Relaxed structures from a DFT study of these cases:
- an O vacancy near the interface of amorphous SiO2 on amorphous InGaZnO4 (model 2)
- an O vacancy with added N near the interface of amorphous SiO2 on amorphous InGaZnO4 (model 2)

They can include metastable forms and reference structures, such as a clean host or a free molecule. Learned potentials proposed many of the starting structures, and made any amorphous part.

A periodic cell (Ga20In20NO149Si35Zn20, charge +3, net moment 2 μB), relaxed in r2SCAN:
245
Lattice="11 0 0 0 11 0 0 0 26.7144" pbc="T T T"
O 7.192 2.978 0.019
N 7.324 1.595 0.086
O 3.451 9.018 0.124
In 0.012 9.117 0.094
Zn 9.264 1.226 0.225
In 8.728 6.287 0.41
Zn 10.755 3.647 0.745
Zn 5.949 0.376 0.801
O 6.675 6.824 0.83
O 6.684 9.505 0.843
O 9.776 10.561 1.027
Ga 2.602 10.532 1.111
Zn 2.595 7.527 1.206
O 9.708 7.879 1.428
O 4.335 0.063 1.7
Zn 2.438 2.582 1.74
O 3.932 6.273 1.707
O 1.461 9.215 1.827
O 9.594 2.474 1.876
O 1.092 4.101 2.103
O 1.714 0.878 2.173
O 9.051 5.321 2.226
In 8.347 9.364 2.322
Zn 10.636 0.735 2.507
In 5.673 6.656 2.689
Zn 10.68 6.747 2.666
O 3.683 3.394 2.882
In 8.041 3.407 2.893
O 1.518 6.886 2.98
In 2.845 5.252 3.209
O 6.647 1.985 3.37
Ga 4.662 10.291 3.386
O 7.455 7.662 3.477
O 8.99 10.877 3.571
O 6.779 5.059 3.727
Ga 1.736 8.644 3.651
O 3.632 8.782 3.693
O 6.463 10.185 3.728
In 0.15 3.599 3.893
Zn 4.852 2.423 4.023
Ga 8.444 6.04 3.979
Zn 1.993 0.822 4.29
O 0.226 1.622 4.277
O 3.95 0.63 4.449
Ga 7.387 0.68 4.511
O 9.247 4.109 4.531
O 4.46 6.251 4.458
O 10.026 6.8 4.557
O 0.995 10.03 4.639
O 1.605 4.659 5.11
Zn 10.124 0.098 5.195
Zn 6.925 8.696 5.172
Ga 5.741 5.145 5.424
Ga 3.761 7.727 5.489
O 4.598 3.63 5.62
O 1.845 7.779 5.572
O 8.691 1.381 5.686
O 5.086 9.006 5.985
O 8.372 9.577 6.127
O 6.238 0.946 6.213
Ga 2.805 3.611 6.169
In 0.276 6.348 6.223
O 6.734 6.74 6.154
O 2.415 1.783 6.27
In 4.348 0.076 6.491
In 9.1 3.25 6.531
O 7.078 4.229 6.458
Ga 1.144 9.471 6.482
O 4.05 6.629 7.031
O 0.024 10.947 6.952
O 9.608 5.293 7.179
Zn 7.91 0.387 7.329
Zn 6.192 2.672 7.287
O 2.751 9.888 7.255
Ga 0.948 1.451 7.421
Ga 7.802 5.797 7.373
O 10.976 3.007 7.467
Zn 5.613 7.734 7.516
O 10.931 8.31 7.489
Ga 9.109 8.85 7.617
O 2.808 4.109 7.925
O 8.058 2.256 8.174
O 1.108 6.095 8.257
Ga 3.016 5.957 8.373
O 8.346 7.38 8.426
O 4.494 0.626 8.563
Zn 0.181 4.424 8.791
O 8.388 10.116 8.814
Zn 3.381 2.487 8.859
O 5.427 3.068 9.007
O 1.732 1.365 9.087
O 7.201 5.279 9.099
O 5.452 8.72 9.069
In 3.598 9.74 9.168
Ga 0.725 7.818 9.275
O 2.625 7.78 9.537
O 4.191 5.756 9.817
Ga 8.595 2.671 9.864
Ga 5.671 4.642 9.927
Ga 8.734 6.136 9.889
O 0.453 9.54 10.089
Zn 9.812 10.595 10.076
O 9.993 1.514 10.155
O 9.473 4.36 10.202
In 7.038 8.954 10.335
In 5.287 1.352 10.44
O 10.412 7.025 10.37
Ga 0.741 1.945 10.493
O 3.687 2.646 10.835
O 1.039 3.796 10.75
O 3.506 10.623 11.048
O 7.343 2.136 11.139
Ga 3.753 7.087 11.122
O 7.929 7.139 11.224
O 6.076 10.622 11.326
Ga 2.734 3.931 11.624
O 8.694 9.787 11.57
In 1.597 10.117 11.728
O 5.913 4.745 11.754
Zn 10.511 4.472 11.925
O 5.349 7.869 11.874
O 0.902 1.086 12.091
O 2.978 5.696 12.216
O 2.753 8.287 12.238
In 9.608 8.051 12.318
In 7.548 0.397 12.537
O 10.854 6.294 12.521
Zn 6.899 3.386 12.693
In 4.422 9.659 12.747
In 6.702 6.397 12.793
Zn 1.533 7.055 13.108
O 0.327 8.96 13.302
O 2.544 3.414 13.384
O 6.116 1.874 13.524
O 8.107 4.716 13.501
O 10.37 3.493 13.647
O 2.415 10.472 13.779
O 8.983 0.776 13.856
In 0.965 2.056 13.895
O 8.234 7.496 13.88
O 5.638 10.494 14.178
In 3.457 5.027 14.257
O 5.266 6.168 14.397
Si 1.124 9.824 14.479
Si 9.159 4.095 14.598
Si 5.585 0.999 14.797
O 0.143 0.035 14.962
O 2.114 6.489 14.972
Si 9.503 10.998 15.143
O 4.119 1.482 15.298
O 8.91 9.515 15.275
O 8.299 3.023 15.445
Si 8.157 8.104 15.387
O 3.995 8.175 15.589
O 1.611 2.437 15.74
O 9.795 5.078 15.739
Si 5.278 7.189 15.697
O 6.575 8.112 15.754
O 1.419 8.896 15.752
Si 2.48 7.715 16.001
O 6.594 1.149 16.065
Si 3.123 2.376 16.191
O 3.828 3.955 16.156
O 9.188 0.782 16.508
Si 7.981 1.853 16.514
O 8.863 7.299 16.576
O 5.083 6.179 16.946
Si 9.321 5.847 17.099
Si 4.595 4.72 17.431
O 2.461 7.377 17.559
O 3.106 1.951 17.735
O 8.103 5.082 17.84
O 5.83 3.825 17.885
O 7.963 2.433 18.016
O 10.453 6.084 18.222
O 0.661 0.825 18.46
Si 7.332 3.829 18.496
O 3.552 4.849 18.629
Si 1.964 1.765 18.861
Si 2.462 7.904 19.091
O 2.837 9.464 19.243
O 1.374 3.19 19.342
O 9.754 9.804 19.281
Si 10.769 0.061 19.592
Si 10.779 6.536 19.748
O 1.027 7.546 19.712
O 2.81 1.018 20.038
O 3.543 7.101 19.963
O 7.309 3.883 20.114
Si 3.727 5.518 20.102
Si 2.461 10.492 20.45
O 9.878 1.123 20.461
O 9.622 7.422 20.488
O 0.093 5.174 20.59
O 5.234 5.378 20.607
Si 9.233 8.992 20.624
O 0.87 10.435 20.613
Si 1.242 4.029 20.715
O 2.644 4.788 21.049
O 7.644 9.051 21.003
Si 6.263 4.345 21.25
Si 9.401 0.548 21.907
O 0.969 2.932 21.872
O 5.397 3.121 21.856
O 9.782 9.925 21.901
O 3.109 10.099 21.857
O 7.783 0.507 22.099
O 5.62 9.937 22.349
Si 7.208 9.979 22.281
O 6.99 5.123 22.458
Si 4.236 10.501 22.914
O 4.345 1.089 23.119
O 10.083 1.468 23.051
Si 0.458 2.311 23.252
Si 4.857 2.577 23.26
O 9.293 4.665 23.611
Si 7.926 5.505 23.672
O 8.443 7.024 23.668
O 7.758 9.502 23.751
O 3.646 3.46 23.937
O 1.445 1.326 24.095
O 6.107 2.69 24.332
O 0.407 3.545 24.306
O 0.55 6.137 24.265
O 3.893 9.896 24.365
Si 8.725 8.43 24.454
Si 10.572 4.876 24.566
O 2.957 7.442 24.699
O 10.179 8.866 24.907
O 7.14 5.06 25.106
Si 1.763 6.513 25.287
Si 3.883 8.626 25.34
Si 6.27 3.733 25.541
Si 3.335 3.783 25.495
O 5.429 8.104 25.49
Si 1.358 1.387 25.717
O 2.421 5.074 25.745
O 8.017 7.998 25.902
O 10.048 4.966 26.139
O 2.585 2.476 26.248
O 4.81 4.018 26.184
O 10.982 1.977 26.346
O 1.601 10.892 26.278
O 1.142 7.241 26.591
Si 6.553 8.174 26.622

A periodic cell (Ga20In20NO149Si35Zn20, charge +2, net moment 1 μB), relaxed in HSE06:
245
Lattice="11 0 0 0 11 0 0 0 26.7144" pbc="T T T"
N 7.29 1.573 0.039
O 3.442 9.035 0.096
In 0.009 9.115 0.098
Zn 9.245 1.21 0.204
In 8.737 6.303 0.437
Zn 5.923 0.334 0.764
Zn 10.714 3.647 0.772
O 6.682 6.809 0.824
O 6.696 9.486 0.832
O 9.774 10.554 1.014
Ga 2.589 10.551 1.116
Zn 2.608 7.546 1.204
O 9.713 7.888 1.43
O 4.328 0.049 1.705
O 3.946 6.293 1.717
O 9.529 2.462 1.835
Zn 2.409 2.605 1.761
O 1.467 9.22 1.821
O 1.054 4.102 2.128
O 1.714 0.891 2.172
O 9.061 5.325 2.228
In 8.353 9.374 2.326
Zn 10.62 0.761 2.502
In 5.686 6.65 2.69
Zn 10.694 6.745 2.673
O 3.675 3.42 2.872
In 8.057 3.395 2.938
O 1.535 6.901 2.966
In 2.861 5.276 3.221
O 6.649 2.008 3.417
Ga 4.658 10.31 3.406
O 7.459 7.669 3.45
O 8.981 10.887 3.561
O 6.795 5.066 3.713
Ga 1.753 8.652 3.662
O 3.638 8.799 3.695
O 6.459 10.202 3.727
Zn 4.834 2.437 4.028
In 0.183 3.623 3.955
Ga 8.448 6.05 3.973
O 0.212 1.641 4.246
Zn 1.982 0.833 4.331
O 4.464 6.267 4.446
O 3.954 0.635 4.484
Ga 7.38 0.685 4.539
O 9.266 4.11 4.531
O 10.032 6.793 4.547
O 1 10.038 4.636
O 1.627 4.688 5.106
Zn 10.115 0.111 5.199
Zn 6.933 8.702 5.165
Ga 5.743 5.148 5.409
Ga 3.769 7.734 5.502
O 4.585 3.664 5.596
O 1.855 7.797 5.558
O 8.693 1.406 5.688
O 5.099 9.011 5.981
O 6.722 6.723 6.101
O 8.388 9.592 6.093
O 6.252 0.944 6.244
O 2.377 1.837 6.247
Ga 2.813 3.647 6.188
In 0.262 6.394 6.24
O 7.075 4.218 6.44
In 4.385 0.055 6.524
In 9.1 3.272 6.546
Ga 1.151 9.502 6.486
O 0.056 10.991 6.933
O 4.058 6.657 7.038
O 9.584 5.33 7.144
Zn 6.226 2.678 7.33
Ga 7.779 5.798 7.346
O 2.768 9.887 7.258
Zn 7.947 0.412 7.354
Ga 0.944 1.504 7.433
O 10.916 8.334 7.443
O 10.973 3.059 7.46
Zn 5.636 7.741 7.526
Ga 9.083 8.845 7.599
O 2.855 4.14 7.934
O 8.089 2.281 8.192
O 1.113 6.101 8.215
O 8.219 7.41 8.342
Ga 3.022 5.994 8.39
O 4.474 0.631 8.58
Zn 0.152 4.468 8.826
O 8.415 10.122 8.793
Zn 3.384 2.517 8.897
O 5.444 3.069 9.037
O 1.716 1.44 9.093
O 7.214 5.264 9.074
O 5.464 8.769 9.058
In 3.59 9.726 9.187
Ga 0.693 7.836 9.264
O 2.608 7.758 9.533
O 4.223 5.786 9.816
Ga 8.733 6.18 9.832
Ga 8.629 2.691 9.891
Ga 5.689 4.658 9.941
O 0.519 9.585 10.041
Zn 9.828 10.56 10.085
O 9.997 1.497 10.172
O 9.497 4.382 10.188
O 10.331 7.092 10.223
In 5.304 1.351 10.447
In 7.027 8.944 10.357
Ga 0.727 1.957 10.529
O 1.046 3.799 10.798
O 3.719 2.639 10.864
O 7.371 2.133 11.148
O 3.495 10.571 11.063
Ga 3.727 7.069 11.154
O 7.885 7.117 11.191
O 6.092 10.634 11.319
O 8.705 9.727 11.551
Ga 2.736 3.892 11.666
In 1.58 10.1 11.745
O 5.943 4.739 11.761
O 5.318 7.869 11.883
Zn 10.554 4.632 11.959
O 0.939 1.093 12.113
O 3.007 5.654 12.226
In 9.648 7.937 12.271
O 2.713 8.245 12.265
In 7.59 0.373 12.502
Zn 6.909 3.373 12.718
O 10.774 6.294 12.817
In 6.695 6.402 12.792
In 4.381 9.63 12.766
Zn 1.469 7.01 13.14
O 0.295 9.056 13.264
O 2.563 3.403 13.428
O 6.148 1.823 13.521
O 10.336 3.436 13.634
O 8.077 4.706 13.572
O 8.156 7.563 13.844
O 2.431 10.454 13.794
O 8.959 0.676 13.889
In 0.946 2.079 13.908
O 5.591 10.458 14.182
In 3.467 5.035 14.262
O 5.266 6.183 14.41
Si 1.119 9.825 14.466
Si 9.165 4.057 14.607
Si 5.593 0.959 14.786
O 0.155 0.03 15.001
O 2.159 6.459 15.016
Si 9.518 10.94 15.176
O 4.147 1.486 15.303
O 8.3 2.975 15.449
Si 8.146 8.077 15.376
O 8.965 9.452 15.369
O 4.003 8.184 15.623
O 1.628 2.405 15.75
Si 5.282 7.195 15.711
O 1.409 8.861 15.717
O 9.834 4.972 15.787
O 6.577 8.114 15.8
Si 2.487 7.709 16.001
O 6.6 1.091 16.059
Si 3.14 2.367 16.184
O 3.835 3.947 16.162
O 9.188 0.743 16.529
Si 7.978 1.805 16.505
O 8.829 7.192 16.52
O 5.085 6.172 16.951
Si 9.335 5.787 17.094
Si 4.601 4.714 17.424
O 2.451 7.393 17.566
O 3.124 1.948 17.736
O 5.835 3.823 17.88
O 8.144 5.025 17.881
O 7.933 2.379 18.013
O 10.453 6.101 18.216
O 0.68 0.826 18.464
Si 7.332 3.784 18.49
O 3.566 4.849 18.63
Si 1.984 1.764 18.855
Si 2.464 7.905 19.089
O 2.837 9.464 19.243
O 9.772 9.809 19.274
O 1.391 3.181 19.351
Si 10.781 0.067 19.585
Si 10.783 6.541 19.736
O 1.036 7.544 19.722
O 2.824 1.012 20.035
O 3.549 7.106 19.96
O 7.287 3.835 20.109
Si 3.734 5.525 20.093
O 9.882 1.124 20.446
Si 2.466 10.491 20.442
O 9.635 7.432 20.483
O 0.099 5.176 20.573
O 5.238 5.385 20.607
Si 9.246 8.999 20.609
O 0.876 10.447 20.616
Si 1.249 4.038 20.708
O 2.646 4.802 21.04
O 7.658 9.059 20.982
Si 6.253 4.331 21.232
O 5.364 3.123 21.835
O 3.118 10.08 21.843
Si 9.406 0.555 21.89
O 0.968 2.959 21.879
O 9.784 9.934 21.887
O 7.793 0.508 22.089
O 5.637 9.949 22.323
Si 7.225 9.98 22.263
O 7.001 5.099 22.43
Si 4.247 10.492 22.889
O 10.079 1.483 23.029
O 4.323 1.081 23.087
Si 0.446 2.33 23.25
Si 4.826 2.569 23.231
O 9.29 4.676 23.614
Si 7.913 5.494 23.655
O 8.415 7.017 23.654
O 7.765 9.494 23.731
O 3.624 3.449 23.914
O 1.421 1.34 24.095
O 6.076 2.669 24.293
O 0.387 3.554 24.309
O 0.543 6.142 24.265
O 3.926 9.886 24.342
Si 8.714 8.414 24.446
Si 10.56 4.889 24.575
O 2.954 7.453 24.675
O 10.161 8.847 24.915
O 7.111 5.033 25.064
Si 1.765 6.525 25.27
Si 3.883 8.626 25.326
Si 6.248 3.71 25.498
Si 3.32 3.783 25.47
O 5.421 8.089 25.498
Si 1.342 1.405 25.717
O 2.431 5.089 25.712
O 8.007 7.976 25.887
O 4.798 4.007 26.148
O 10.033 4.986 26.141
O 2.567 2.496 26.232
O 10.969 1.987 26.344
O 1.601 10.916 26.275
O 1.157 7.256 26.574
Si 6.553 8.154 26.619
O 7.16 2.931 26.669

A periodic cell (Ga20In20NO149Si35Zn20, charge +2, net moment 1 μB), relaxed in HSE06:
245
Lattice="11 0 0 0 11 0 0 0 26.7144" pbc="T T T"
In 0.075 9.129 0.094
O 3.464 9.055 0.134
Zn 9.346 1.225 0.24
O 7.289 1.692 0.193
N 7.154 3.025 0.359
In 8.723 6.331 0.352
Zn 10.763 3.682 0.723
O 6.705 6.944 0.831
O 6.808 9.618 0.932
O 9.819 10.554 1.005
Ga 2.648 10.57 1.143
Zn 2.637 7.556 1.215
O 9.769 7.859 1.399
Zn 6.193 0.492 1.516
Zn 2.427 2.601 1.744
O 3.953 6.272 1.707
O 4.352 0.032 1.822
O 9.626 2.453 1.83
O 1.486 9.243 1.83
O 1.07 4.114 2.115
O 9.036 5.303 2.117
O 1.732 0.899 2.199
In 8.444 9.275 2.342
Zn 10.663 0.729 2.51
In 7.933 3.38 2.621
Zn 10.714 6.656 2.605
In 5.692 6.628 2.665
O 3.719 3.409 2.827
O 1.54 6.887 2.938
O 6.612 1.818 3.182
In 2.854 5.247 3.202
O 7.487 7.598 3.469
Ga 4.599 10.235 3.497
O 8.971 10.838 3.543
O 6.746 4.996 3.632
Ga 1.704 8.626 3.66
O 3.589 8.735 3.729
O 6.423 10.163 3.735
In 0.092 3.594 3.877
Ga 8.458 5.917 3.912
Zn 4.802 2.366 4.002
O 0.187 1.625 4.26
Zn 1.959 0.829 4.359
O 9.141 4.028 4.391
O 4.449 6.235 4.435
O 3.925 0.603 4.535
Ga 7.374 0.629 4.515
O 10.051 6.673 4.476
O 0.967 10.017 4.639
O 1.585 4.637 5.058
Zn 10.104 0.087 5.19
Zn 6.929 8.628 5.162
Ga 5.723 5.101 5.357
Ga 3.738 7.698 5.493
O 4.562 3.615 5.553
O 1.812 7.767 5.553
O 8.663 1.371 5.652
O 5.079 8.986 5.963
O 6.668 6.687 6.094
O 8.366 9.566 6.079
O 6.232 0.94 6.205
O 2.337 1.818 6.248
Ga 2.78 3.62 6.152
In 0.251 6.354 6.203
O 7.045 4.189 6.405
In 4.383 0.019 6.548
In 9.06 3.253 6.465
Ga 1.126 9.479 6.491
O 0.026 10.97 6.937
O 4.008 6.653 7.04
O 9.547 5.3 7.06
Zn 7.929 0.397 7.335
Zn 6.201 2.662 7.317
Ga 7.749 5.773 7.318
O 2.745 9.86 7.262
Ga 0.902 1.496 7.428
O 10.915 3.04 7.433
O 10.89 8.312 7.437
Zn 5.597 7.712 7.52
Ga 9.062 8.826 7.589
O 2.839 4.125 7.896
O 8.069 2.267 8.154
O 1.073 6.074 8.201
O 8.207 7.378 8.312
Ga 2.983 5.97 8.384
O 4.454 0.613 8.582
Zn 0.093 4.452 8.79
O 8.389 10.105 8.779
Zn 3.355 2.513 8.883
O 5.417 3.057 9.021
O 7.186 5.246 9.05
O 5.439 8.758 9.044
O 1.684 1.447 9.085
In 3.559 9.704 9.192
Ga 0.662 7.82 9.255
O 2.573 7.737 9.533
O 4.188 5.769 9.811
Ga 8.698 6.175 9.816
Ga 8.607 2.681 9.855
Ga 5.661 4.648 9.927
O 0.494 9.573 10.04
Zn 9.805 10.553 10.067
O 9.975 1.491 10.157
O 9.476 4.377 10.157
O 10.297 7.084 10.213
In 5.278 1.349 10.444
In 6.99 8.944 10.36
Ga 0.702 1.958 10.529
O 1.026 3.796 10.802
O 3.697 2.643 10.851
O 7.353 2.134 11.123
O 3.471 10.566 11.06
Ga 3.7 7.064 11.151
O 7.857 7.117 11.174
O 6.07 10.637 11.316
O 8.683 9.727 11.54
Ga 2.718 3.894 11.665
O 5.935 4.74 11.745
In 1.554 10.1 11.744
Zn 10.544 4.639 11.943
O 5.295 7.872 11.873
O 0.92 1.095 12.113
O 2.989 5.655 12.23
In 9.63 7.939 12.255
O 2.693 8.245 12.266
In 7.578 0.379 12.491
Zn 6.916 3.38 12.698
O 10.759 6.3 12.805
In 6.679 6.404 12.783
In 4.358 9.632 12.774
Zn 1.448 7.02 13.155
O 0.278 9.059 13.269
O 2.56 3.406 13.428
O 6.149 1.837 13.507
O 10.33 3.448 13.63
O 8.074 4.717 13.56
O 8.144 7.571 13.83
O 2.416 10.458 13.792
O 8.947 0.696 13.876
In 0.938 2.088 13.909
O 5.587 10.476 14.173
In 3.453 5.045 14.266
O 5.256 6.193 14.401
Si 1.103 9.834 14.468
Si 9.164 4.077 14.602
Si 5.592 0.979 14.775
O 0.142 0.045 14.996
O 2.15 6.472 15.031
Si 9.502 10.961 15.166
O 4.142 1.507 15.278
Si 8.139 8.092 15.361
O 8.95 9.472 15.351
O 8.299 3.005 15.458
O 3.997 8.201 15.6
O 1.632 2.433 15.746
Si 5.276 7.211 15.698
O 1.4 8.874 15.721
O 9.84 5 15.772
O 6.57 8.131 15.784
Si 2.487 7.73 16.007
O 6.589 1.126 16.055
Si 3.147 2.388 16.172
O 3.852 3.964 16.165
O 9.173 0.762 16.521
Si 7.97 1.833 16.511
O 8.824 7.212 16.507
O 5.084 6.196 16.944
Si 9.354 5.818 17.085
Si 4.619 4.735 17.428
O 2.484 7.439 17.577
O 3.144 1.962 17.719
O 5.864 3.867 17.896
O 8.184 5.047 17.891
O 7.934 2.404 18.024
O 10.481 6.152 18.195
O 0.704 0.844 18.459
Si 7.359 3.819 18.51
O 3.596 4.865 18.645
Si 2.003 1.791 18.839
Si 2.505 7.931 19.109
O 1.408 3.211 19.325
O 2.89 9.485 19.283
O 9.809 9.832 19.278
Si 10.818 0.089 19.592
Si 10.811 6.568 19.723
O 1.073 7.561 19.732
O 2.853 1.057 20.02
O 3.589 7.116 19.969
O 7.331 3.899 20.132
Si 3.758 5.533 20.113
O 9.919 1.149 20.451
O 0.11 5.192 20.549
O 9.664 7.456 20.477
Si 2.511 10.542 20.455
Si 9.278 9.024 20.612
O 0.92 10.479 20.62
Si 1.261 4.054 20.689
O 5.244 5.371 20.667
O 2.652 4.819 21.042
O 7.69 9.086 20.99
Si 6.314 4.368 21.286
Si 9.445 0.577 21.894
O 0.985 2.963 21.851
O 5.514 3.125 21.93
O 9.824 9.957 21.885
O 3.174 10.202 21.865
O 7.829 0.537 22.082
Si 7.26 10.009 22.272
O 5.674 9.944 22.366
O 7.033 5.174 22.488
Si 4.304 10.54 22.935
O 10.129 1.491 23.04
O 4.488 1.109 23.203
Si 0.496 2.347 23.239
Si 4.984 2.599 23.34
O 9.357 4.736 23.588
Si 7.979 5.545 23.696
O 8.47 7.067 23.732
O 7.833 9.55 23.732
O 3.754 3.479 23.971
O 1.494 1.376 24.084
O 0.637 6.176 24.242
O 0.445 3.589 24.276
O 6.217 2.745 24.424
O 3.89 9.919 24.353
Si 10.638 4.934 24.544
Si 8.774 8.49 24.473
O 3.069 7.455 24.722
O 10.237 8.9 24.909
O 7.246 5.091 25.163
Si 1.844 6.548 25.273
Si 3.935 8.686 25.363
Si 3.405 3.821 25.512
O 5.505 8.271 25.535
Si 6.349 3.784 25.641
Si 1.415 1.435 25.706
O 2.474 5.101 25.728
O 8.067 8.119 25.931
O 10.099 5.03 26.106
O 2.631 2.526 26.248
O 4.864 4.095 26.214
O 0.024 2.024 26.299
O 1.666 10.959 26.296
O 1.208 7.277 26.563
Si 6.618 8.329 26.674

A periodic cell (Ga20In20NO149Si35Zn20, charge +1), relaxed in HSE06:
245
Lattice="11 0 0 0 11 0 0 0 26.7144" pbc="T T T"
Si 6.431 8.141 0.026
O 3.4 9.11 0.091
In 0 9.174 0.126
Zn 9.285 1.32 0.209
In 8.85 6.274 0.293
O 6.859 6.641 0.561
Zn 10.832 3.681 0.712
N 6.8 2.922 0.757
O 9.694 10.623 0.994
Ga 2.615 10.6 1.1
Zn 2.645 7.559 1.173
O 9.687 7.915 1.344
O 6.209 8.887 1.453
O 4.324 0.244 1.713
Zn 5.347 1.915 1.667
Zn 2.435 2.566 1.702
O 4.028 6.305 1.653
O 1.452 9.265 1.806
O 9.7 2.536 1.91
O 1.218 4.099 2.091
O 9.216 5.347 2.132
O 1.677 0.902 2.178
In 8.237 9.371 2.279
Zn 10.597 0.742 2.508
In 5.794 6.819 2.547
O 3.953 3.253 2.648
In 7.934 3.447 2.614
Zn 10.748 6.793 2.575
O 1.603 6.899 2.902
In 2.975 5.218 3.107
Ga 4.706 10.315 3.294
O 6.583 2.015 3.446
O 7.578 7.633 3.498
O 8.963 10.866 3.533
O 6.81 5.105 3.597
Ga 1.77 8.657 3.621
O 3.647 8.838 3.652
In 0.09 3.601 3.783
O 6.459 10.198 3.818
Ga 8.537 5.973 3.877
Zn 1.976 0.82 4.307
O 0.218 1.651 4.282
Zn 4.79 2.372 4.261
O 9.185 4.086 4.409
O 4.51 6.308 4.352
O 3.944 0.582 4.487
Ga 7.391 0.687 4.506
O 10.118 6.742 4.477
O 0.99 10.028 4.619
O 1.638 4.644 4.971
Zn 10.12 0.1 5.17
Zn 6.954 8.665 5.168
Ga 5.786 5.182 5.287
Ga 3.788 7.721 5.437
O 4.523 3.773 5.535
O 1.872 7.807 5.518
O 8.678 1.369 5.677
O 5.096 8.987 5.994
O 6.692 6.724 6.122
O 8.379 9.598 6.118
Ga 2.756 3.682 6.159
In 0.305 6.393 6.155
O 6.215 0.995 6.255
O 2.407 1.853 6.252
In 9.082 3.268 6.423
O 7.06 4.218 6.389
In 4.397 0.007 6.516
Ga 1.158 9.505 6.464
O 0.06 10.994 6.92
O 4.006 6.667 7.011
O 9.583 5.318 7.094
Zn 7.937 0.405 7.331
Zn 6.248 2.697 7.341
Ga 7.768 5.786 7.323
O 2.754 9.894 7.274
Ga 0.944 1.516 7.398
O 10.946 3.055 7.379
O 10.924 8.343 7.432
Zn 5.586 7.72 7.527
Ga 9.094 8.842 7.598
O 2.841 4.149 7.912
O 8.108 2.295 8.156
O 1.09 6.107 8.164
O 8.243 7.394 8.33
Ga 3.002 5.993 8.373
O 4.472 0.611 8.592
Zn 10.998 4.527 8.663
O 8.411 10.117 8.803
Zn 3.374 2.527 8.876
O 5.434 3.076 9.031
O 1.693 1.478 9.079
O 7.205 5.266 9.062
O 5.451 8.74 9.078
Ga 0.683 7.844 9.243
In 3.579 9.72 9.194
O 2.588 7.748 9.537
O 4.204 5.789 9.813
Ga 8.719 6.201 9.825
Ga 8.633 2.702 9.856
Ga 5.676 4.668 9.932
O 9.507 4.4 10.146
O 0.523 9.592 10.05
Zn 9.842 10.577 10.071
O 9.994 1.514 10.184
O 10.327 7.105 10.221
In 7.04 8.976 10.339
In 5.293 1.346 10.437
Ga 0.728 1.984 10.535
O 3.721 2.646 10.857
O 1.056 3.795 10.88
O 7.376 2.151 11.127
O 3.496 10.567 11.079
Ga 3.717 7.072 11.161
O 7.879 7.14 11.191
O 6.105 10.646 11.331
O 8.721 9.748 11.553
Ga 2.751 3.892 11.691
O 5.949 4.759 11.754
In 1.576 10.106 11.764
Zn 10.581 4.65 11.943
O 5.302 7.871 11.912
O 0.942 1.101 12.121
O 3.019 5.659 12.253
In 9.651 7.953 12.269
O 2.702 8.251 12.276
In 7.624 0.402 12.488
Zn 6.917 3.388 12.696
O 10.771 6.307 12.821
In 6.693 6.422 12.798
In 4.387 9.64 12.786
Zn 1.471 7.01 13.155
O 0.285 9.069 13.29
O 6.196 1.833 13.529
O 2.613 3.399 13.458
O 10.337 3.442 13.645
O 8.077 4.714 13.572
O 2.421 10.462 13.821
O 8.958 0.702 13.916
In 0.964 2.098 13.915
O 8.157 7.59 13.854
O 5.594 10.479 14.208
In 3.484 5.043 14.292
O 5.281 6.187 14.44
Si 1.108 9.834 14.495
Si 9.166 4.071 14.611
Si 5.622 0.986 14.797
O 0.147 0.039 15.041
O 2.161 6.46 15.036
Si 9.506 10.975 15.213
O 4.167 1.526 15.272
Si 8.145 8.101 15.389
O 8.941 9.489 15.403
O 8.303 3.02 15.498
O 4.001 8.184 15.648
Si 5.286 7.202 15.739
O 1.409 8.86 15.74
O 1.654 2.438 15.759
O 9.841 5.004 15.77
O 6.577 8.128 15.819
Si 2.486 7.707 16.029
O 6.596 1.15 16.098
Si 3.17 2.381 16.187
O 3.876 3.957 16.215
O 8.834 7.211 16.527
O 9.175 0.787 16.564
Si 7.973 1.863 16.569
O 5.095 6.19 16.987
Si 9.367 5.811 17.089
Si 4.635 4.729 17.482
O 2.459 7.376 17.592
O 3.171 1.896 17.717
O 8.21 5.062 17.936
O 5.888 3.887 17.974
O 7.942 2.439 18.086
O 10.539 6.116 18.155
O 0.713 0.808 18.444
Si 7.378 3.859 18.603
O 3.612 4.837 18.699
Si 2.028 1.727 18.836
Si 2.489 7.866 19.127
O 9.87 9.742 19.176
O 1.449 3.163 19.292
O 2.832 9.43 19.266
Si 10.804 0.038 19.55
Si 10.808 6.49 19.705
O 1.075 7.474 19.776
O 2.865 0.978 20.017
O 3.593 7.08 19.989
O 7.348 4.008 20.226
Si 3.743 5.497 20.175
O 9.824 1.044 20.388
O 9.627 7.373 20.403
O 0.069 5.097 20.508
Si 9.267 8.949 20.49
Si 2.478 10.473 20.46
O 0.888 10.479 20.623
Si 1.243 3.984 20.663
O 7.659 9.064 20.745
O 5.193 5.326 20.799
O 2.598 4.787 21.059
Si 6.358 4.449 21.441
Si 9.404 0.452 21.848
O 0.951 2.849 21.773
O 9.794 9.841 21.787
O 3.108 10.039 21.86
O 7.806 0.365 22.123
O 5.718 3.154 22.142
Si 7.22 9.831 22.122
O 5.634 9.851 22.217
O 7.008 5.395 22.602
Si 4.295 10.469 22.845
O 4.378 1.065 22.898
O 10.1 1.384 22.969
Si 0.442 2.276 23.175
Si 4.934 2.477 23.373
O 7.78 9.06 23.431
O 9.326 4.934 23.53
O 3.679 3.396 23.9
Si 7.858 5.424 23.96
O 1.437 1.343 24.057
O 0.333 3.557 24.144
O 0.627 6.166 24.197
O 4.031 9.915 24.33
Si 10.619 4.936 24.48
O 5.943 2.296 24.622
O 2.921 7.547 24.648
O 8.2 6.853 24.722
Si 8.515 8.505 24.727
O 10.034 8.82 25.029
O 7.231 4.553 25.168
Si 1.805 6.545 25.252
Si 3.879 8.674 25.335
Si 3.399 3.787 25.449
O 2.495 5.104 25.645
O 5.322 7.981 25.596
Si 1.364 1.432 25.679
Si 6.349 3.331 25.83
O 10.172 4.963 26.069
O 7.686 8.93 26.075
O 2.575 2.509 26.204
O 4.821 3.948 26.176
O 0.001 2.048 26.28
O 1.58 10.95 26.271
O 7.639 2.19 26.451
O 1.173 7.247 26.564
